Relaxed point defects in ZrYb4N4 (P2/m)

Each is one defect in a periodic cell, named by the atoms that it adds and removes. Nearby atoms may have rearranged, and its site needn't be the most stable one. Unless it was free, the lattice is the bulk crystal's, which may come from another functional.

One interstitial H atom (HN32Yb32Zr8), relaxed in r2SCAN with the lattice free:
73
Lattice="0 -6.7153 0 -5.8317 3.3576 -0.0258 3.7623 0 -27.9277" pbc="T T T"
Zr 0.871 -5.035 -27.936
Zr -2.051 -3.356 -27.944
Zr 0.871 -1.678 -27.936
Zr -2.052 0.001 -27.947
N 1.834 -3.356 -26.666
N -1.092 -1.682 -26.685
N 1.84 0.001 -26.667
N -1.092 1.684 -26.685
Yb 2.741 -5.029 -25.278
Yb 2.741 -1.684 -25.278
Yb -0.055 -3.356 -25.221
Yb -0.055 0.001 -25.21
H -2.052 -3.356 -23.851
N 0.863 -5.04 -23.806
N 0.863 -1.672 -23.806
Yb 1.798 -3.356 -22.348
Yb -1.032 -1.666 -22.293
Yb 1.793 0.001 -22.338
Yb -1.032 1.669 -22.293
N 2.815 -5.042 -20.965
N -0.115 -3.356 -20.973
N 2.815 -1.671 -20.965
N -0.107 0.001 -20.972
Yb 0.814 -5.034 -19.643
Yb -2.02 -3.356 -19.589
Yb 0.814 -1.679 -19.643
Yb -2.02 0.001 -19.582
N -1.063 -1.676 -18.125
N -1.063 1.679 -18.125
Yb -0.116 -3.356 -16.722
Yb -0.117 0.001 -16.721
Yb -2.911 -1.677 -16.642
Yb -2.911 1.68 -16.642
N 0.908 -5.035 -15.219
N -2.008 -3.356 -15.24
N 0.908 -1.678 -15.219
N -2.008 0.001 -15.24
Zr 1.874 -3.356 -13.969
Zr -1.042 -1.678 -13.982
Zr 1.874 0.001 -13.969
Zr -1.042 1.68 -13.982
N -0.075 -3.356 -12.724
N -2.991 -1.678 -12.745
N -0.075 0.001 -12.724
N -2.991 1.68 -12.745
Yb 0.829 -5.035 -11.323
Yb 0.829 -1.678 -11.323
Yb -1.966 -3.356 -11.242
Yb -1.966 0.001 -11.242
N -1.018 -5.035 -9.841
N -1.018 -1.678 -9.841
Yb -0.063 -3.356 -8.38
Yb -0.063 0.001 -8.38
Yb -2.901 -1.678 -8.316
Yb -2.901 1.68 -8.316
N 0.94 -5.035 -6.979
N -1.977 -3.356 -6.994
N 0.94 -1.678 -6.979
N -1.977 0.001 -6.995
Yb -1.052 -5.035 -5.674
Yb -1.052 -1.678 -5.674
Yb -3.888 -3.356 -5.607
Yb -3.888 0.001 -5.607
N -2.928 -1.677 -4.144
N -2.928 1.679 -4.144
Yb -1.976 -3.356 -2.747
Yb -4.769 -1.678 -2.66
Yb -1.976 0.001 -2.748
Yb -4.769 1.68 -2.66
N -3.86 -3.356 -1.26
N -3.865 0.001 -1.256
N -0.95 -5.033 -1.239
N -0.95 -1.68 -1.239
